Relaxed point defects in B (R-3m)

Each is one defect in a periodic cell, named by the atoms that it adds and removes. Nearby atoms may have rearranged, and its site needn't be the most stable one. Unless it was free, the lattice is the bulk crystal's, which may come from another functional.

One B vacancy (B95, charge +3), relaxed in r2SCAN:
95
Lattice="-4.8986 -8.4845 0 -9.7971 0 0 -4.8986 -2.8282 -8.3427" pbc="T T T"
B -7.327 -5.384 -8.066
B -11.293 -3.702 -8.082
B -8.31 -3.695 -8.075
B -14.698 -9.663 -8.016
B -9.793 -9.643 -8.035
B -15.705 -7.887 -8.009
B -13.689 -7.914 -8.009
B -10.788 -7.89 -8.017
B -8.824 -7.868 -8.026
B -12.271 -5.412 -8.049
B -13.256 -3.659 -8.04
B -6.334 -3.656 -8.048
B -9.803 -3.817 -7.18
B -18.72 -10.811 -6.986
B -10.665 -10.818 -6.988
B -12.237 -8.073 -6.969
B -7.38 -8.03 -6.959
B -13.118 -6.567 -6.979
B -16.282 -6.532 -6.979
B -11.376 -6.536 -6.985
B -8.231 -6.469 -7.004
B -14.692 -3.832 -6.983
B -10.675 -2.387 -6.982
B -8.916 -2.389 -6.973
B -12.259 -8.91 -5.545
B -7.347 -8.899 -5.545
B -13.831 -6.157 -5.534
B -10.712 -6.076 -5.541
B -5.77 -6.146 -5.54
B -8.915 -5.999 -5.505
B -4.891 -4.652 -5.538
B -11.38 -1.934 -5.54
B -8.221 -1.946 -5.542
B -6.488 -1.934 -5.544
B -3.316 -1.929 -5.547
B -15.676 -9.076 -4.492
B -13.72 -9.102 -4.497
B -10.805 -9.067 -4.508
B -8.801 -9.063 -4.508
B -14.702 -7.329 -4.494
B -9.809 -7.268 -4.55
B -13.253 -4.809 -4.473
B -11.305 -4.825 -4.46
B -6.322 -4.796 -4.464
B -12.234 -3.121 -4.477
B -7.351 -3.124 -4.473
B -8.193 -4.817 -4.39
B -12.268 -8.24 -3.879
B -7.332 -8.231 -3.873
B -13.236 -6.492 -3.855
B -11.258 -6.518 -3.882
B -8.335 -6.519 -3.865
B -6.371 -6.482 -3.857
B -5.89 -2.254 -3.854
B -3.9 -2.255 -3.863
B -4.888 -3.981 -3.827
B -10.788 -2.261 -3.849
B -8.803 -2.284 -3.85
B -9.76 -3.973 -3.728
B -16.269 -9.393 -2.805
B -13.116 -9.404 -2.806
B -11.383 -9.396 -2.818
B -8.207 -9.395 -2.826
B -14.694 -6.66 -2.8
B -9.791 -6.671 -2.817
B -13.812 -5.161 -2.784
B -10.669 -5.177 -2.805
B -8.909 -5.188 -2.759
B -5.753 -5.148 -2.78
B -12.236 -2.423 -2.809
B -7.349 -2.431 -2.801
B -9.8 -7.49 -1.352
B -4.903 -7.476 -1.357
B -3.318 -4.74 -1.352
B -7.365 -3.248 -1.361
B -2.441 -3.232 -1.366
B -8.93 -0.501 -1.36
B -5.78 -0.505 -1.381
B -4.031 -0.502 -1.371
B -0.871 -0.499 -1.367
B -8.22 -4.766 -1.328
B -6.481 -4.751 -1.34
B -11.375 -4.73 -1.347
B -4.906 -1.721 -0.391
B -11.262 -7.664 -0.306
B -8.34 -7.665 -0.302
B -6.347 -7.654 -0.312
B -13.245 -7.648 -0.306
B -12.268 -5.893 -0.282
B -7.339 -5.915 -0.277
B -10.785 -3.403 -0.308
B -8.812 -3.425 -0.305
B -5.927 -3.412 -0.317
B -3.888 -3.395 -0.336
B -9.796 -1.666 -0.311

One B vacancy (B95, charge +2, atomic moments summing to 0.7 μB), loosely relaxed in r2SCAN:
95
Lattice="-4.8986 -8.4845 0 -9.7971 0 0 -4.8986 -2.8282 -8.3427" pbc="T T T"
B -12.269 -5.414 -8.052
B -7.326 -5.391 -8.064
B -11.286 -3.703 -8.075
B -8.314 -3.697 -8.069
B -14.697 -9.67 -8.015
B -9.796 -9.65 -8.038
B -15.709 -7.89 -8.014
B -13.687 -7.911 -8.012
B -10.791 -7.888 -8.02
B -8.817 -7.87 -8.027
B -13.259 -3.658 -8.041
B -6.333 -3.658 -8.049
B -9.802 -3.836 -7.157
B -18.72 -10.814 -6.985
B -10.665 -10.816 -6.989
B -12.235 -8.07 -6.969
B -7.38 -8.036 -6.961
B -13.119 -6.565 -6.98
B -16.28 -6.54 -6.978
B -11.376 -6.533 -6.985
B -8.231 -6.477 -6.998
B -14.692 -3.836 -6.982
B -10.674 -2.393 -6.978
B -8.915 -2.393 -6.968
B -12.256 -8.907 -5.542
B -7.346 -8.9 -5.542
B -13.832 -6.157 -5.53
B -5.772 -6.15 -5.535
B -10.718 -6.043 -5.544
B -8.922 -5.968 -5.518
B -4.9 -4.651 -5.533
B -11.38 -1.936 -5.537
B -8.216 -1.945 -5.536
B -6.481 -1.932 -5.538
B -3.317 -1.932 -5.543
B -9.802 -7.242 -4.551
B -15.68 -9.082 -4.489
B -13.709 -9.092 -4.492
B -10.797 -9.062 -4.505
B -8.802 -9.068 -4.507
B -14.697 -7.323 -4.486
B -13.262 -4.809 -4.465
B -11.33 -4.829 -4.454
B -6.332 -4.812 -4.46
B -12.239 -3.121 -4.473
B -7.343 -3.11 -4.469
B -8.224 -4.805 -4.392
B -12.256 -8.237 -3.88
B -7.339 -8.232 -3.88
B -13.236 -6.487 -3.855
B -11.254 -6.507 -3.878
B -8.335 -6.494 -3.869
B -6.358 -6.485 -3.86
B -10.788 -2.27 -3.857
B -8.795 -2.274 -3.862
B -3.902 -2.256 -3.866
B -5.891 -2.247 -3.859
B -9.747 -3.99 -3.774
B -4.895 -3.988 -3.838
B -16.269 -9.397 -2.809
B -13.117 -9.402 -2.811
B -11.38 -9.392 -2.82
B -8.208 -9.395 -2.829
B -14.692 -6.664 -2.799
B -9.792 -6.665 -2.819
B -13.822 -5.158 -2.785
B -10.669 -5.162 -2.814
B -8.903 -5.189 -2.768
B -5.76 -5.159 -2.787
B -12.236 -2.426 -2.813
B -7.346 -2.427 -2.805
B -9.801 -7.491 -1.351
B -4.899 -7.479 -1.357
B -3.32 -4.741 -1.352
B -7.365 -3.248 -1.364
B -2.439 -3.235 -1.365
B -8.928 -0.504 -1.359
B -5.779 -0.506 -1.378
B -4.032 -0.506 -1.368
B -0.872 -0.502 -1.366
B -8.222 -4.766 -1.331
B -6.481 -4.754 -1.343
B -11.374 -4.737 -1.349
B -4.906 -1.721 -0.379
B -13.248 -7.653 -0.302
B -11.257 -7.672 -0.298
B -8.343 -7.671 -0.295
B -6.345 -7.658 -0.308
B -12.266 -5.892 -0.282
B -7.339 -5.912 -0.277
B -10.787 -3.41 -0.305
B -8.807 -3.425 -0.305
B -5.926 -3.414 -0.314
B -3.882 -3.398 -0.33
B -9.797 -1.664 -0.308

One interstitial B atom (B97, charge +1), loosely relaxed in r2SCAN:
97
Lattice="-4.8986 -8.4845 0 -9.7971 0 0 -4.8986 -2.8282 -8.3427" pbc="T T T"
B -14.694 -9.656 -8.042
B -9.798 -9.654 -8.042
B -15.698 -7.906 -8.023
B -13.703 -7.893 -8.031
B -10.793 -7.889 -8.027
B -8.794 -7.909 -8.029
B -12.246 -5.381 -8.04
B -7.345 -5.416 -8.043
B -13.261 -3.658 -8.036
B -11.233 -3.662 -8.042
B -8.342 -3.658 -8.039
B -6.356 -3.659 -8.043
B -18.728 -10.825 -6.988
B -15.559 -10.826 -6.992
B -13.816 -10.799 -6.989
B -10.673 -10.799 -6.993
B -17.144 -8.089 -6.971
B -12.247 -8.047 -6.986
B -16.275 -6.57 -6.97
B -8.213 -6.571 -6.976
B -13.122 -6.544 -6.98
B -11.366 -6.543 -6.978
B -14.717 -3.836 -6.982
B -9.772 -3.837 -6.982
B -13.124 -10.334 -5.557
B -11.375 -10.335 -5.553
B -7.352 -8.952 -5.549
B -12.248 -8.837 -5.532
B -13.853 -6.155 -5.522
B -10.645 -6.156 -5.526
B -8.879 -6.151 -5.5
B -5.823 -6.152 -5.501
B -9.778 -4.653 -5.529
B -4.925 -4.652 -5.528
B -11.383 -1.959 -5.547
B -3.32 -1.958 -5.549
B -15.707 -9.122 -4.485
B -8.787 -9.125 -4.489
B -13.697 -9.034 -4.487
B -10.794 -9.035 -4.483
B -14.708 -7.316 -4.474
B -9.789 -7.318 -4.478
B -13.264 -4.827 -4.471
B -11.228 -4.829 -4.471
B -8.314 -4.604 -4.504
B -6.38 -4.609 -4.51
B -12.248 -3.11 -4.489
B -7.35 -2.973 -4.533
B -7.347 -8.367 -3.869
B -12.245 -8.202 -3.867
B -13.272 -6.483 -3.859
B -11.224 -6.489 -3.863
B -9.817 -3.935 -3.874
B -4.877 -3.933 -3.871
B -10.805 -2.284 -3.876
B -3.893 -2.287 -3.877
B -8.787 -2.212 -3.886
B -5.912 -2.209 -3.881
B -8.25 -6.769 -3.832
B -6.449 -6.774 -3.84
B -7.347 -5.438 -3.318
B -13.118 -9.371 -2.817
B -11.372 -9.372 -2.812
B -14.713 -6.671 -2.809
B -9.776 -6.674 -2.81
B -13.844 -5.152 -2.799
B -10.643 -5.155 -2.801
B -8.935 -5.078 -2.813
B -5.754 -5.075 -2.814
B -12.247 -2.477 -2.817
B -7.347 -2.389 -2.824
B -11.371 -0.985 -2.803
B -3.322 -0.987 -2.806
B -9.788 -7.48 -1.359
B -4.911 -7.479 -1.36
B -2.449 -3.264 -1.36
B -7.352 -3.201 -1.356
B -8.933 -0.498 -1.359
B -5.769 -0.499 -1.364
B -4.025 -0.515 -1.363
B -0.879 -0.516 -1.368
B -11.371 -4.766 -1.343
B -3.326 -4.765 -1.349
B -8.218 -4.712 -1.336
B -6.487 -4.711 -1.333
B -13.252 -7.658 -0.302
B -11.24 -7.662 -0.306
B -8.347 -7.656 -0.31
B -6.348 -7.657 -0.314
B -12.246 -5.922 -0.29
B -7.35 -5.899 -0.284
B -10.803 -3.42 -0.295
B -8.805 -3.385 -0.297
B -5.892 -3.381 -0.291
B -3.888 -3.423 -0.301
B -9.81 -1.661 -0.303
B -4.891 -1.662 -0.304

One interstitial B atom (B97, charge -1), relaxed in r2SCAN:
97
Lattice="-4.8986 -8.4845 0 -9.7971 0 0 -4.8986 -2.8282 -8.3427" pbc="T T T"
B -14.687 -9.651 -8.042
B -9.802 -9.643 -8.04
B -15.697 -7.919 -8.046
B -13.701 -7.857 -8.01
B -10.808 -7.858 -8.002
B -8.79 -7.924 -8.045
B -12.25 -5.37 -8.02
B -7.345 -5.442 -8.043
B -13.273 -3.66 -8.036
B -11.222 -3.663 -8.043
B -8.332 -3.662 -8.043
B -6.361 -3.661 -8.047
B -18.731 -10.831 -6.988
B -15.55 -10.835 -6.991
B -13.806 -10.8 -6.984
B -10.677 -10.793 -6.987
B -17.139 -8.112 -6.992
B -12.254 -8.035 -6.966
B -16.271 -6.6 -6.985
B -8.214 -6.604 -6.987
B -13.124 -6.527 -6.953
B -11.376 -6.529 -6.951
B -14.733 -3.84 -6.975
B -9.756 -3.843 -6.981
B -17.142 -8.977 -5.566
B -13.118 -10.334 -5.545
B -11.37 -10.318 -5.539
B -12.257 -8.833 -5.523
B -10.637 -6.155 -5.513
B -8.899 -6.215 -5.515
B -5.814 -6.204 -5.52
B -13.866 -6.147 -5.511
B -9.741 -4.661 -5.521
B -4.979 -4.651 -5.51
B -11.385 -1.985 -5.548
B -3.317 -1.98 -5.546
B -15.682 -9.146 -4.488
B -8.799 -9.14 -4.492
B -13.713 -9.043 -4.475
B -10.791 -9.017 -4.474
B -14.697 -7.314 -4.46
B -9.818 -7.331 -4.459
B -13.289 -4.821 -4.456
B -11.201 -4.831 -4.46
B -8.262 -4.655 -4.507
B -6.468 -4.575 -4.513
B -12.252 -3.135 -4.48
B -7.334 -2.943 -4.512
B -6.479 -6.813 -3.953
B -7.34 -8.377 -3.919
B -12.254 -8.189 -3.862
B -8.234 -6.783 -3.945
B -9.78 -3.95 -3.885
B -4.894 -3.93 -3.881
B -10.791 -2.29 -3.878
B -3.9 -2.292 -3.879
B -8.789 -2.202 -3.885
B -5.901 -2.178 -3.882
B -13.268 -6.462 -3.85
B -11.223 -6.467 -3.847
B -7.323 -5.467 -3.415
B -13.115 -9.363 -2.81
B -11.374 -9.358 -2.807
B -9.734 -6.673 -2.818
B -4.962 -6.666 -2.82
B -10.607 -5.152 -2.809
B -8.885 -5.071 -2.776
B -4.09 -5.14 -2.805
B -5.8 -5.036 -2.77
B -12.241 -2.474 -2.822
B -7.343 -2.376 -2.817
B -11.376 -0.978 -2.815
B -3.309 -0.977 -2.817
B -9.77 -7.476 -1.36
B -4.928 -7.472 -1.363
B -11.368 -4.767 -1.363
B -3.333 -4.768 -1.363
B -2.451 -3.267 -1.368
B -8.941 -0.492 -1.358
B -5.76 -0.495 -1.361
B -4.012 -0.511 -1.366
B -0.89 -0.511 -1.368
B -8.221 -4.684 -1.301
B -6.472 -4.675 -1.287
B -7.35 -3.189 -1.341
B -13.263 -7.658 -0.303
B -11.227 -7.66 -0.308
B -8.336 -7.647 -0.296
B -6.356 -7.647 -0.302
B -12.244 -5.928 -0.31
B -7.356 -5.863 -0.271
B -10.807 -3.436 -0.303
B -8.806 -3.368 -0.269
B -5.901 -3.369 -0.256
B -3.883 -3.437 -0.3
B -9.815 -1.664 -0.299
B -4.882 -1.669 -0.302

One interstitial B atom (B97, charge -3), loosely relaxed in r2SCAN:
97
Lattice="-4.8986 -8.4845 0 -9.7971 0 0 -4.8986 -2.8282 -8.3427" pbc="T T T"
B -9.785 -9.654 -8.085
B -15.697 -7.891 -8.078
B -8.778 -7.913 -8.054
B -6.33 -3.653 -8.078
B -14.719 -9.665 -8.003
B -10.814 -7.958 -8.035
B -13.694 -7.884 -8.037
B -12.186 -5.435 -8.05
B -7.368 -5.413 -8.037
B -13.248 -3.664 -8.027
B -11.214 -3.706 -8.037
B -8.327 -3.646 -8.03
B -18.73 -10.777 -6.999
B -10.653 -10.799 -7.031
B -17.116 -8.084 -7.005
B -12.254 -8.095 -6.959
B -16.261 -6.58 -7.001
B -13.087 -6.551 -6.995
B -11.343 -6.611 -6.976
B -8.223 -6.59 -6.971
B -9.765 -3.866 -6.951
B -14.713 -3.828 -6.993
B -10.684 -2.38 -6.958
B -13.804 -10.832 -6.937
B -17.061 -8.884 -5.554
B -13.835 -6.089 -5.576
B -4.996 -4.652 -5.554
B -11.484 -1.953 -5.553
B -6.403 -1.9 -5.557
B -8.303 -10.28 -5.544
B -12.244 -8.932 -5.508
B -10.65 -6.274 -5.502
B -15.537 -6.228 -5.547
B -8.959 -6.202 -5.5
B -9.712 -4.653 -5.456
B -8.133 -1.972 -5.504
B -15.613 -9.283 -4.468
B -10.734 -9.094 -4.466
B -8.678 -8.861 -4.483
B -14.494 -7.26 -4.474
B -6.481 -4.951 -4.495
B -13.372 -4.568 -4.484
B -7.097 -3.08 -4.454
B -12.603 -3.032 -4.476
B -13.734 -9.148 -4.428
B -9.775 -7.443 -4.437
B -11.662 -5.356 -4.379
B -8.22 -5.019 -4.444
B -10.847 -4.029 -4.201
B -12.188 -8.338 -3.858
B -7.181 -8.203 -3.898
B -8.398 -6.607 -3.856
B -6.271 -6.599 -3.902
B -13.144 -6.194 -3.943
B -5.165 -4.013 -3.919
B -11.107 -2.403 -3.918
B -5.708 -2.254 -3.866
B -4.019 -1.95 -3.887
B -11.339 -6.819 -3.845
B -9.334 -3.839 -3.828
B -8.558 -2.365 -3.83
B -11.295 -9.431 -2.803
B -8.176 -9.263 -2.815
B -14.609 -6.655 -2.846
B -9.847 -6.673 -2.793
B -8.881 -5.234 -2.809
B -5.817 -5.246 -2.825
B -10.649 -5.13 -2.846
B -4.124 -5.044 -2.831
B -7.175 -2.444 -2.801
B -2.653 -2.354 -2.813
B -11.358 -0.985 -2.832
B -8.144 -0.977 -2.799
B -14.646 -7.498 -1.404
B -8.219 -4.77 -1.353
B -6.488 -4.818 -1.355
B -11.389 -4.713 -1.393
B -3.356 -4.718 -1.384
B -7.281 -3.275 -1.364
B -2.513 -3.206 -1.372
B -10.639 -0.541 -1.396
B -8.886 -0.536 -1.363
B -8.894 -8.926 -1.347
B -9.818 -7.467 -1.325
B -5.737 -0.517 -1.346
B -13.227 -7.667 -0.306
B -11.239 -7.686 -0.28
B -6.313 -7.664 -0.35
B -8.36 -7.635 -0.26
B -12.239 -5.893 -0.331
B -7.369 -5.93 -0.28
B -5.874 -3.485 -0.295
B -10.826 -3.394 -0.32
B -8.745 -3.403 -0.317
B -3.916 -3.418 -0.284
B -9.779 -1.683 -0.308
B -4.848 -1.658 -0.292

One interstitial B atom (B97, charge -2, atomic moments summing to 0.6 μB), loosely relaxed in r2SCAN:
97
Lattice="-4.8986 -8.4845 0 -9.7971 0 0 -4.8986 -2.8282 -8.3427" pbc="T T T"
B -9.79 -9.663 -8.07
B -15.705 -7.903 -8.075
B -6.327 -3.67 -8.076
B -14.712 -9.654 -8.02
B -13.688 -7.888 -8.025
B -10.803 -7.948 -8.043
B -8.791 -7.9 -8.041
B -12.191 -5.427 -8.043
B -7.35 -5.411 -8.039
B -13.242 -3.666 -8.025
B -11.206 -3.698 -8.048
B -8.32 -3.638 -8.04
B -18.728 -10.797 -6.99
B -13.804 -10.814 -6.954
B -10.661 -10.823 -7.023
B -17.13 -8.081 -7
B -12.229 -8.095 -6.958
B -16.259 -6.586 -7
B -13.079 -6.558 -6.982
B -11.331 -6.602 -6.979
B -8.215 -6.569 -6.97
B -9.758 -3.851 -6.976
B -14.709 -3.842 -6.992
B -10.669 -2.366 -6.979
B -17.078 -8.889 -5.551
B -13.834 -6.109 -5.563
B -4.988 -4.67 -5.552
B -6.435 -1.958 -5.552
B -11.437 -1.94 -5.561
B -8.266 -10.322 -5.548
B -12.199 -8.936 -5.512
B -10.643 -6.261 -5.499
B -15.538 -6.238 -5.547
B -8.935 -6.14 -5.503
B -9.715 -4.617 -5.492
B -8.167 -1.937 -5.508
B -15.644 -9.243 -4.476
B -10.698 -9.188 -4.459
B -8.722 -8.917 -4.489
B -14.514 -7.302 -4.469
B -6.431 -4.983 -4.491
B -8.236 -4.864 -4.452
B -13.376 -4.618 -4.474
B -12.513 -3.06 -4.466
B -7.23 -3.102 -4.459
B -13.684 -9.071 -4.433
B -9.694 -7.383 -4.443
B -11.728 -5.422 -4.366
B -10.953 -4.071 -4.315
B -12.114 -8.351 -3.851
B -7.22 -8.22 -3.897
B -6.288 -6.612 -3.89
B -8.344 -6.474 -3.855
B -13.186 -6.243 -3.909
B -5.115 -4.041 -3.887
B -11.005 -2.401 -3.903
B -5.752 -2.338 -3.867
B -3.989 -2.021 -3.877
B -11.3 -6.844 -3.831
B -9.493 -3.737 -3.82
B -8.634 -2.277 -3.834
B -10.696 -5.14 -2.861
B -8.173 -9.287 -2.817
B -14.623 -6.662 -2.824
B -9.809 -6.652 -2.808
B -5.826 -5.248 -2.822
B -8.925 -5.136 -2.814
B -4.129 -5.065 -2.807
B -7.228 -2.459 -2.806
B -2.601 -2.365 -2.801
B -11.349 -0.973 -2.828
B -6.379 -0.988 -2.806
B -8.131 -0.95 -2.795
B -8.887 -8.929 -1.355
B -14.649 -7.502 -1.387
B -6.501 -4.809 -1.358
B -11.403 -4.731 -1.393
B -3.363 -4.72 -1.368
B -7.306 -3.269 -1.359
B -2.498 -3.217 -1.367
B -10.631 -0.542 -1.391
B -8.878 -0.529 -1.357
B -5.727 -0.521 -1.357
B -9.802 -7.46 -1.344
B -8.236 -4.751 -1.346
B -13.229 -7.665 -0.299
B -11.234 -7.682 -0.297
B -6.316 -7.675 -0.343
B -8.349 -7.629 -0.273
B -12.256 -5.898 -0.321
B -7.364 -5.924 -0.284
B -5.88 -3.47 -0.304
B -10.816 -3.41 -0.321
B -8.755 -3.405 -0.3
B -3.908 -3.404 -0.284
B -9.774 -1.686 -0.308
B -4.841 -1.656 -0.303

One interstitial B atom (B229, charge +3), relaxed in r2SCAN:
229
Lattice="0 0 -12.5141 7.3478 9.8986 4.1714 12.2464 -1.4141 -4.1714" pbc="T T T"
B 11.375 -0.916 -15.324
B 14.645 1.827 -15.316
B 5.769 -0.5 -13.87
B 8.928 -0.494 -13.873
B 10.671 -0.507 -13.873
B 9.812 1.009 -13.866
B 3.455 0.834 -12.817
B 6.338 0.834 -12.815
B 8.354 0.84 -12.818
B 11.239 0.818 -12.809
B 13.256 0.814 -12.807
B 12.247 2.53 -12.775
B 7.348 2.572 -12.817
B 13.729 5.097 -12.775
B 15.715 5.082 -12.809
B 8.353 -0.828 -12.21
B 11.24 -0.841 -12.205
B 4.893 1.667 -12.203
B 9.799 1.656 -12.201
B 8.777 3.416 -12.199
B 10.772 3.391 -12.17
B 13.721 3.391 -12.17
B 15.709 3.417 -12.199
B 17.151 5.912 -12.205
B 18.152 7.647 -12.208
B 9.795 -1.007 -11.155
B 0.873 0.495 -11.154
B 4.024 0.505 -11.153
B 5.768 0.503 -11.151
B 8.925 0.502 -11.15
B 6.467 4.746 -11.152
B 10.669 0.497 -11.149
B 7.341 3.237 -11.149
B 12.247 3.231 -11.146
B 8.208 4.75 -11.147
B 11.37 4.747 -11.146
B 13.121 4.749 -11.147
B 16.279 4.751 -11.148
B 14.705 7.486 -11.146
B 1.576 0.903 -9.699
B 3.321 0.912 -9.702
B 6.474 0.906 -9.697
B 8.217 0.91 -9.701
B 11.376 0.906 -9.7
B 13.119 0.906 -9.701
B 2.437 2.418 -9.694
B 7.344 2.417 -9.699
B 12.247 2.413 -9.699
B 5.761 5.149 -9.703
B 4.016 5.163 -9.694
B 8.921 5.153 -9.7
B 10.662 5.154 -9.699
B 13.829 5.157 -9.697
B 15.569 5.156 -9.702
B 9.793 6.662 -9.702
B 14.698 6.665 -9.701
B 11.375 9.396 -9.7
B 10.801 2.245 -8.652
B 13.694 2.246 -8.652
B 9.794 3.986 -8.652
B 14.698 3.989 -8.651
B 11.24 6.491 -8.652
B 13.25 6.494 -8.652
B 2.452 -0.253 -8.646
B 7.347 -0.253 -8.645
B 12.249 -0.256 -8.648
B 3.895 2.249 -8.647
B 5.905 2.243 -8.643
B 8.789 2.244 -8.647
B 4.893 3.987 -8.646
B 6.341 6.486 -8.649
B 8.35 6.49 -8.649
B 16.14 6.493 -8.649
B 7.348 8.228 -8.649
B 12.245 8.234 -8.645
B 17.143 8.234 -8.648
B 1.006 0.569 -8.03
B 3.893 0.581 -8.035
B 5.905 0.576 -8.03
B 8.791 0.578 -8.038
B 10.803 0.577 -8.041
B 13.693 0.576 -8.042
B 2.449 3.065 -8.028
B 7.345 3.079 -8.036
B 12.247 3.081 -8.044
B 6.338 4.819 -8.039
B 8.347 4.822 -8.041
B 11.24 4.822 -8.044
B 13.251 4.824 -8.043
B 16.142 4.825 -8.041
B 9.794 7.324 -8.043
B 14.696 7.328 -8.042
B 8.792 9.058 -8.038
B 10.8 9.066 -8.037
B 13.689 9.067 -8.035
B 2.454 0.4 -6.981
B 7.348 0.405 -6.981
B 12.248 0.405 -6.987
B 1.579 1.906 -6.975
B 3.323 1.913 -6.979
B 6.477 1.916 -6.978
B 8.217 1.914 -6.985
B 11.377 1.913 -6.996
B 13.117 1.913 -6.998
B 4.9 4.651 -6.98
B 9.793 4.653 -6.997
B 14.698 4.655 -6.996
B 5.772 6.159 -6.984
B 8.922 6.16 -6.986
B 10.663 6.16 -6.997
B 13.827 6.161 -6.996
B 15.568 6.163 -6.988
B 7.347 8.888 -6.984
B 12.244 8.896 -6.984
B 10.654 2.303 -5.555
B 13.839 2.303 -5.554
B 9.771 3.831 -5.556
B 14.721 3.832 -5.555
B 11.363 6.589 -5.554
B 13.128 6.59 -5.555
B 7.345 -0.409 -5.53
B 12.248 -0.416 -5.538
B 4.03 2.322 -5.526
B 5.773 2.324 -5.527
B 8.915 2.317 -5.525
B 4.899 3.832 -5.529
B 6.471 6.568 -5.53
B 8.212 6.569 -5.538
B 16.279 6.571 -5.537
B 18.02 6.57 -5.532
B 7.342 8.077 -5.532
B 12.246 8.087 -5.526
B 17.149 8.079 -5.532
B 5.901 -0.579 -4.475
B 8.79 -0.579 -4.475
B 10.804 -0.591 -4.48
B 4.901 1.164 -4.471
B 9.796 1.15 -4.477
B 3.457 3.661 -4.475
B 6.341 3.66 -4.475
B 8.341 3.665 -4.479
B 11.229 3.656 -4.542
B 13.262 3.655 -4.544
B 7.337 5.409 -4.478
B 12.246 5.414 -4.541
B 17.154 5.41 -4.479
B 5.901 7.905 -4.478
B 8.782 7.907 -4.48
B 10.794 7.91 -4.477
B 13.699 7.91 -4.478
B 15.711 7.911 -4.479
B 18.591 7.905 -4.478
B 2.454 0.25 -3.869
B 12.247 0.221 -3.874
B 7.347 0.253 -3.864
B 3.456 1.994 -3.864
B 6.343 1.998 -3.859
B 11.252 1.953 -3.915
B 13.239 1.952 -3.915
B 4.899 4.496 -3.866
B 9.763 4.525 -3.916
B 14.726 4.526 -3.916
B 5.897 6.24 -3.865
B 10.759 6.249 -3.915
B 13.734 6.248 -3.915
B 8.764 6.251 -3.873
B 15.728 6.253 -3.873
B 7.343 8.738 -3.867
B 17.15 8.741 -3.867
B 8.373 2.007 -3.844
B 12.246 8.713 -3.844
B 10.71 3.357 -2.892
B 13.779 3.357 -2.892
B 12.247 6.014 -2.891
B 8.223 -0.902 -2.811
B 4.898 1.824 -2.807
B 9.846 1.828 -2.803
B 4.031 3.331 -2.812
B 5.772 3.333 -2.811
B 8.952 3.372 -2.802
B 15.536 3.372 -2.803
B 7.34 6.068 -2.81
B 17.15 6.068 -2.81
B 11.355 7.528 -2.802
B 13.139 7.528 -2.803
B 6.472 7.577 -2.813
B 8.214 7.576 -2.811
B 16.28 7.579 -2.809
B 18.021 7.577 -2.814
B 12.247 4.244 -2.678
B 4.896 1.009 -1.356
B 3.33 3.733 -1.355
B 6.477 3.736 -1.358
B 8.224 3.748 -1.352
B 7.343 5.252 -1.358
B 17.146 5.252 -1.358
B 8.922 7.979 -1.357
B 10.664 7.966 -1.352
B 13.831 7.971 -1.35
B 15.573 7.983 -1.358
B 18.724 7.975 -1.359
B 9.804 9.483 -1.36
B 11.356 3.728 -1.278
B 13.137 3.727 -1.277
B 12.247 5.27 -1.277
B 1.445 0.821 -0.308
B 2.45 2.564 -0.306
B 3.902 5.079 -0.306
B 5.903 5.073 -0.304
B 8.772 5.08 -0.293
B 10.763 5.097 -0.261
B 9.785 6.826 -0.294
B 14.711 6.832 -0.291
B 8.357 9.318 -0.306
B 11.246 9.313 -0.304
B 3.871 3.42 0.328
B 5.903 3.408 0.308
B 7.337 5.914 0.311
B 12.246 5.944 0.344
B 6.345 7.654 0.306
B 8.347 7.655 0.31
B 11.23 7.654 0.315
B 13.266 7.66 0.316
B 16.149 7.657 0.312
B 9.79 7.481 1.366
B 8.925 8.99 1.359
B 10.667 8.989 1.362
B 13.827 8.993 1.366
B 8.22 9.39 2.811
